Relaxed structures from a DFT study of the aqueous equilibrium [Zn(C3H4N2)(H2O)5]²⁺ ⇌ [Zn(C3H4N2)(OH)(H2O)3]⁺ + H2O + H⁺; ligand, in any protonation state: pyrazole

They can include metastable forms and fragments. Learned potentials proposed many of the starting structures.

A dissolved species (3 C, 14 H, 2 N, 5 O and 1 Zn atoms, charge +2, singlet), relaxed in B3LYP-D4 in a continuum of water:
25
pbc="F F F"
Zn 0.513 -0.214 0.652
C -2.201 0.691 -2.416
C -1.593 1.942 -2.411
C -0.608 1.86 -1.411
N -0.618 0.645 -0.849
N -1.589 -0.048 -1.47
H -3.012 0.278 -3.013
H -1.831 2.794 -3.043
H 0.102 2.612 -1.071
O 1.711 1.524 0.977
O 1.603 -1.193 2.211
O -0.827 0.446 2.194
O 1.988 -0.935 -0.744
O -0.642 -2.045 0.404
H -1.754 0.535 1.919
H 1.656 -2.159 2.122
H 1.683 1.881 1.88
H 2.467 -1.737 -0.479
H -0.127 -2.818 0.12
H 2.521 -0.892 2.305
H -1.134 -2.335 1.19
H 1.654 -1.115 -1.638
H -1.768 -1.012 -1.189
H 2.653 1.409 0.773
H -0.845 -0.112 2.988

A dissolved species (3 C, 12 H, 2 N, 4 O and 1 Zn atoms, charge +2, singlet), relaxed in B3LYP-D4 in a continuum of water:
22
pbc="F F F"
Zn -0.928 0.208 0.195
C 1.45 -1.574 -0.585
C 2.835 -1.471 -0.784
C 3.139 -0.14 -0.514
N 1.987 0.47 -0.182
N 0.948 -0.385 -0.219
H 0.794 -2.436 -0.686
H 3.523 -2.258 -1.084
H 4.078 0.41 -0.533
O -1.827 0.097 2.036
O -1.825 -1.673 -0.214
O -2.05 1.089 -1.287
O -0.195 2.173 0.699
H 1.825 1.443 0.081
H -1.877 -0.786 2.44
H -1.498 0.693 2.73
H -2.795 -1.691 -0.178
H -1.588 -2.075 -1.066
H -2.814 0.575 -1.597
H -2.382 1.986 -1.113
H -0.215 2.418 1.638
H -0.585 2.925 0.223

A dissolved species (3 C, 14 H, 2 N, 5 O and 1 Zn atoms, charge +2, singlet), relaxed in B3LYP-D4 in a continuum of water:
25
pbc="F F F"
Zn -0.326 -0.358 -0.708
C 1.504 1.291 2.689
C 0.618 2.346 2.495
C -0.127 1.988 1.357
N 0.279 0.799 0.895
N 1.266 0.393 1.713
H 2.274 1.116 3.438
H 0.526 3.249 3.094
H -0.928 2.524 0.854
O -1.797 1.036 -1.379
O 1.159 -1.842 -0.133
O -0.85 -1.619 -2.356
O 1.094 0.559 -2.036
O -1.831 -1.365 0.455
H 1.72 -0.503 1.537
H -2.713 0.718 -1.319
H -1.686 1.332 -2.297
H 1.842 -2.023 -0.799
H 0.806 -2.71 0.121
H -1.784 -1.575 -2.619
H -0.664 -2.562 -2.219
H 1.397 0.003 -2.772
H 1.901 0.889 -1.609
H -2.028 -2.278 0.187
H -1.653 -1.409 1.409

A dissolved species (3 C, 12 H, 2 N, 4 O and 1 Zn atoms, charge +2, singlet), relaxed in B3LYP-D4 in a continuum of water:
22
pbc="F F F"
Zn 0.163 -0.854 -0.37
C -0.956 2.806 1.214
C 0.344 2.828 1.711
C 0.919 1.625 1.272
N 0.027 0.923 0.557
N -1.101 1.655 0.533
H -1.776 3.517 1.295
H 0.81 3.607 2.309
H 1.921 1.232 1.434
O 2.159 -1.231 0.246
O 0.754 -0.99 -2.334
O -0.389 -2.589 0.588
O -1.862 -0.614 -1.103
H 2.485 -2.126 0.054
H 1.605 -1.428 -2.5
H -1.197 -2.52 1.125
H -2.449 -1.373 -0.949
H -1.952 -0.402 -2.047
H -0.538 -3.348 -0.002
H 0.119 -1.386 -2.955
H -1.918 1.3 0.035
H 2.833 -0.629 -0.112

A dissolved species with 12 outer waters (3 C, 38 H, 2 N, 17 O and 1 Zn atoms, charge +2, singlet), relaxed in B3LYP-D4 in a continuum of water:
61
pbc="F F F"
Zn 0.15 0.52 0.949
C 2.676 1.553 4.137
C 1.719 2.523 4.419
C 0.699 2.308 3.473
N 1.017 1.281 2.676
N 2.214 0.838 3.094
H 3.635 1.324 4.596
H 1.753 3.277 5.201
H -0.238 2.841 3.328
O -1.445 1.931 1.046
O 1.829 -0.983 1.024
O -0.311 -0.504 -0.784
O 1.155 1.917 -0.357
O -1.231 -0.893 1.928
H 2.638 0.055 2.592
H -2.354 1.667 1.33
H -1.55 2.415 0.198
H 2.152 -1.201 0.118
H 1.429 -1.82 1.351
H -1.047 -0.121 -1.313
H -0.491 -1.472 -0.718
H 1.556 1.522 -1.173
H 1.851 2.468 0.081
H -0.789 -1.775 2.011
H -1.513 -0.641 2.821
O -0.174 -0.344 -4.002
H 0.593 0.143 -3.615
H -0.132 -0.176 -4.956
O 2.677 -1.621 -1.547
H 3.553 -2.023 -1.651
H 2.06 -2.166 -2.096
O -3.382 -0.837 -0.025
H -2.598 -0.917 0.56
H -3.063 -0.343 -0.807
O 3.017 3.46 0.913
H 2.751 3.614 1.834
H 3.873 3.008 0.983
O 0.237 -3.139 1.685
H -0.069 -3.362 0.769
H 0.278 -3.967 2.185
O 2.004 0.763 -2.66
H 2.396 -0.079 -2.316
H 2.708 1.2 -3.163
O -3.991 1.201 1.754
H -4.649 1.85 1.462
H -4.022 0.48 1.085
O -2.258 0.608 -2.342
H -1.961 1.526 -2.153
H -1.69 0.311 -3.087
O -3.396 -3.368 -1.134
H -3.848 -4.001 -0.555
H -3.515 -2.488 -0.702
O -1.13 2.997 -1.47
H -0.204 2.796 -1.201
H -1.147 3.927 -1.739
O 0.755 -2.807 -3.124
H 0.975 -3.412 -3.848
H 0.381 -1.995 -3.546
O -0.677 -3.225 -0.829
H -0.22 -3.265 -1.7
H -1.639 -3.381 -0.991

A dissolved species (3 C, 11 H, 2 N, 4 O and 1 Zn atoms, charge +1, singlet), relaxed in B3LYP-D4 in a continuum of water:
21
pbc="F F F"
Zn 0.515 -0.683 -0.803
C -0.533 2.321 1.883
C -0.29 1.351 2.851
C 0.086 0.206 2.128
N 0.07 0.465 0.813
N -0.307 1.749 0.685
H -0.846 3.36 1.958
H -0.373 1.459 3.929
H 0.365 -0.782 2.488
O 2.17 -1.052 -1.68
O 0.676 -2.487 0.43
O -1.286 -1.479 -1.555
O -0.04 1.134 -2.062
H 0.947 -3.267 -0.079
H -0.83 1.038 -2.618
H -1.477 -1.266 -2.484
H 2.34 -0.402 -2.377
H 0.67 1.394 -2.671
H -0.125 -2.759 0.908
H -1.35 -2.446 -1.491
H -0.38 2.149 -0.252

A dissolved species (3 C, 9 H, 2 N, 3 O and 1 Zn atoms, charge +1, singlet), relaxed in B3LYP-D4 in a continuum of water:
18
pbc="F F F"
Zn -0.575 -0.375 1.222
C 1.904 -0.608 -0.565
C 2.274 -0.403 -1.904
C 1.109 0.019 -2.537
N 0.139 0.05 -1.604
N 0.603 -0.328 -0.399
H 2.503 -0.941 0.281
H 3.254 -0.543 -2.351
H 0.902 0.296 -3.569
O -0.676 -1.818 2.424
O -0.226 1.449 2.143
O -2.321 0.148 0.189
H -0.842 0.306 -1.714
H -1.205 -1.582 3.2
H -0.33 2.235 1.58
H -0.742 1.63 2.946
H -2.738 0.981 0.467
H -3.033 -0.515 0.191

A dissolved species (3 C, 13 H, 2 N, 5 O and 1 Zn atoms, charge +1, singlet), relaxed in B3LYP-D4 in a continuum of water:
24
pbc="F F F"
Zn -0.579 -0.666 0.297
C 2.796 1.735 0.023
C 2.165 2.472 -0.977
C 0.906 1.86 -1.135
N 0.788 0.828 -0.293
N 1.937 0.767 0.397
H 3.777 1.829 0.484
H 2.561 3.33 -1.513
H 0.09 2.113 -1.81
O -1.692 0.711 1.631
O 0.673 -1.273 1.718
O -2.079 -2.229 0.659
O -2.065 0.034 -1.166
O 0.058 -1.991 -1.363
H -0.104 -2.931 -1.186
H -2.977 -1.971 0.392
H 0.837 -2.224 1.657
H -2.181 0.997 -1.157
H -1.344 0.666 2.536
H -2.151 -2.461 1.599
H -1.789 -0.177 -2.073
H -2.635 0.496 1.716
H 1.994 0.013 1.101
H 1.011 -1.927 -1.537

A dissolved species (3 C, 11 H, 2 N, 4 O and 1 Zn atoms, charge +1, singlet), relaxed in B3LYP-D4 in a continuum of water:
21
pbc="F F F"
Zn 0.507 -0.695 -0.855
C -0.463 2.299 1.864
C -0.267 1.306 2.819
C 0.085 0.162 2.083
N 0.1 0.444 0.772
N -0.234 1.742 0.661
H -0.744 3.347 1.952
H -0.364 1.398 3.897
H 0.327 -0.84 2.43
O 2.071 -1.247 -1.796
O 0.562 -2.523 0.372
O -1.372 -1.256 -1.643
O 0.175 1.217 -2.073
H 0.801 -3.305 -0.151
H 0.976 1.529 -2.523
H -1.359 -2.104 -2.119
H 2.286 -0.615 -2.496
H -0.483 1.097 -2.777
H -0.267 -2.759 0.819
H -2.06 -1.357 -0.965
H -0.277 2.159 -0.271

A dissolved species (3 C, 13 H, 2 N, 5 O and 1 Zn atoms, charge +1, singlet), relaxed in B3LYP-D4 in a continuum of water:
24
pbc="F F F"
Zn -0.614 -0.211 -0.586
C 1.785 0.459 2.638
C 2.383 1.493 1.896
C 1.703 1.465 0.674
N 0.778 0.483 0.707
N 0.825 -0.138 1.914
H 2.003 0.122 3.653
H 3.187 2.16 2.2
H 1.826 2.085 -0.213
O -2.177 -1.096 -1.755
O 0.724 -1.664 -1.534
O -0.24 1.068 -2.283
O -1.18 -1.58 1.038
O -2.148 1.222 0.008
H -2.374 -2.019 -1.528
H -2.007 -1.096 -2.711
H 1.455 -1.935 -0.955
H 0.3 -2.491 -1.814
H -0.383 2.008 -2.09
H 0.67 1.012 -2.617
H -0.971 -2.507 0.845
H -0.439 -1.247 1.642
H -3.056 0.883 -0.053
H -2.05 1.524 0.925

A dissolved species (3 C, 11 H, 2 N, 4 O and 1 Zn atoms, charge +1, singlet), relaxed in B3LYP-D4 in a continuum of water:
21
pbc="F F F"
Zn -0.242 -0.53 -0.679
C 1.115 2.397 1.741
C 0.762 1.565 2.82
C 0.246 0.421 2.209
N 0.298 0.581 0.867
N 0.832 1.796 0.577
H 1.556 3.395 1.756
H 0.866 1.765 3.885
H -0.152 -0.494 2.648
O 0.4 1.152 -1.921
O -2.101 -0.384 -1.575
O 1.017 -1.774 -1.745
O -0.905 -2.262 0.393
H 0.725 1.685 -1.128
H -1.553 -2.818 -0.071
H -2.611 -1.208 -1.644
H 0.767 -2.711 -1.797
H 1.212 -1.498 -2.656
H 1.18 0.975 -2.469
H -1.312 -2.059 1.252
H -2.1 0.008 -2.464

A dissolved species (3 C, 9 H, 2 N, 3 O and 1 Zn atoms, charge +1, singlet), relaxed in B3LYP-D4 in a continuum of water:
18
pbc="F F F"
Zn 0.328 -1.071 0.255
C -1.067 1.597 0.919
C -1.301 2.772 0.206
C -0.71 2.535 -1.05
N -0.163 1.313 -1.088
N -0.385 0.739 0.127
H -1.343 1.319 1.936
H -1.822 3.665 0.545
H -0.658 3.191 -1.921
O 0.901 -1.005 -1.729
O 1.861 -1.574 1.462
O -0.869 -2.653 0.614
H 1.854 -1.07 -1.905
H 0.639 -0.037 -1.856
H 2.215 -2.475 1.366
H 2.63 -0.979 1.445
H -0.453 -3.532 0.625
H -1.656 -2.735 0.048

A dissolved species (3 C, 13 H, 2 N, 5 O and 1 Zn atoms, charge +1, singlet), relaxed in B3LYP-D4 in a continuum of water:
24
pbc="F F F"
Zn 0.577 0.166 0.537
C -1.809 -0.141 -2.749
C -2.305 -1.336 -2.197
C -1.609 -1.462 -0.99
N -0.771 -0.413 -0.853
N -0.891 0.402 -1.933
H -2.072 0.347 -3.689
H -3.054 -2.008 -2.611
H -1.663 -2.236 -0.225
O 0.28 -1.427 1.964
O 2.084 0.972 1.837
O 2.226 -0.959 -0.334
O 0.995 1.841 -0.827
O -0.86 1.333 1.715
H 2.958 -1.15 0.275
H 0.276 1.551 -1.478
H -0.497 2.14 2.114
H 1.828 1.014 2.773
H 1.092 -1.861 2.272
H -1.619 1.629 1.186
H 0.706 2.696 -0.473
H 1.957 -1.822 -0.689
H -0.183 -1.148 2.77
H 2.355 1.875 1.604

A dissolved species with 12 outer waters (3 C, 35 H, 2 N, 16 O and 1 Zn atoms, charge +1, singlet), relaxed in B3LYP-D4 in a continuum of water:
57
pbc="F F F"
Zn -0.606 0.79 0.196
C -0.871 3.744 3.11
C -0.535 2.721 3.992
C -0.387 1.581 3.183
N -0.618 1.894 1.901
N -0.909 3.206 1.877
H -1.083 4.799 3.269
H -0.414 2.791 5.07
H -0.129 0.561 3.458
O 0.914 0.514 -0.996
O -0.187 -1.028 1.209
O -2.479 0.177 -0.379
O -1.116 2.771 -0.888
H -0.096 -1.754 0.543
H -0.356 2.977 -1.486
H -2.695 0.484 -1.293
H 0.99 1.297 -1.562
H -1.838 2.544 -1.51
H -0.887 -1.36 1.834
H -2.659 -0.797 -0.329
H -1.122 3.636 0.973
O 3.368 0.442 -0.16
H 2.403 0.407 -0.473
H 3.821 -0.264 -0.646
O 3.502 2.677 -1.925
H 4.179 2.495 -2.594
H 3.546 1.913 -1.304
O -2.722 1.449 -2.758
H -1.975 1.254 -3.376
H -3.509 1.587 -3.306
O 2.303 -3.545 2.268
H 2.416 -2.562 2.207
H 2.517 -3.876 1.382
O -0.249 -2.947 -0.742
H 0.238 -3.784 -0.73
H 0.027 -2.469 -1.567
O -2.845 -2.493 -0.066
H -1.974 -2.822 -0.395
H -3.525 -2.97 -0.565
O 2.382 -0.805 2.199
H 1.438 -0.8 1.918
H 2.849 -0.384 1.444
O 0.471 -1.289 -2.777
H 1.323 -1.564 -3.149
H 0.695 -0.595 -2.059
O 0.875 3.048 -2.774
H 1.832 2.903 -2.588
H 0.589 2.351 -3.401
O -0.432 0.937 -4.175
H -0.46 0.817 -5.136
H -0.115 0.076 -3.806
O -2.086 -2.264 2.65
H -2.541 -2.477 1.808
H -1.49 -3.035 2.818
O -0.256 -4.295 2.986
H 0.658 -4.008 2.738
H -0.173 -4.654 3.882

A dissolved species with 12 outer waters (3 C, 37 H, 2 N, 17 O and 1 Zn atoms, charge +1, singlet), relaxed in B3LYP-D4 in a continuum of water:
60
pbc="F F F"
Zn 0.61 1.025 -0.34
C 3.408 1.73 2.588
C 3.434 3.048 2.106
C 2.592 3.011 0.987
N 2.115 1.763 0.828
N 2.611 0.968 1.813
H 3.926 1.296 3.443
H 3.98 3.9 2.505
H 2.303 3.808 0.302
O -1.183 0.25 -1.191
O 1.82 -0.337 -1.462
O 0.777 2.39 -1.987
O 0.37 -0.457 1.296
O -0.793 2.422 0.763
H -1.229 -0.746 -1.16
H -1.184 0.478 -2.149
H 2.386 -0.867 -0.852
H 1.35 -0.958 -2.069
H 0.296 3.231 -1.789
H 0.348 1.994 -2.775
H 0.385 -1.433 1.148
H 1.203 -0.217 1.773
H -1.694 2.05 0.797
H -0.498 2.452 1.709
O -0.545 0.722 -3.812
H -0.216 -0.21 -3.813
H -1.127 0.812 -4.581
O -1.472 -2.42 -1.143
H -2.391 -2.375 -0.784
H -0.928 -2.771 -0.399
O -0.616 4.519 -0.992
H -0.048 5.237 -0.672
H -0.727 3.911 -0.223
O -0.11 2.185 3.403
H -0.72 1.419 3.453
H 0.776 1.787 3.367
O -3.244 0.743 0.49
H -3.948 1.321 0.158
H -2.601 0.63 -0.254
O -1.999 -2.864 2.961
H -1.799 -3.153 3.864
H -2.021 -1.877 3.004
O -1.816 -0.097 2.834
H -2.469 0.253 2.196
H -1.008 -0.226 2.273
O -0.044 -3.129 1.088
H 0.574 -3.86 1.232
H -0.71 -3.164 1.823
O 0.319 -1.799 -3.225
H 0.657 -2.532 -3.792
H -0.375 -2.179 -2.647
O -3.909 -1.991 0.089
H -3.793 -1.035 0.289
H -4.706 -2.036 -0.46
O 3.444 -1.385 0.498
H 3.079 -2.163 0.946
H 3.192 -0.618 1.077
O 1.321 -3.757 -4.881
H 0.651 -4.388 -5.188
H 2 -4.31 -4.461
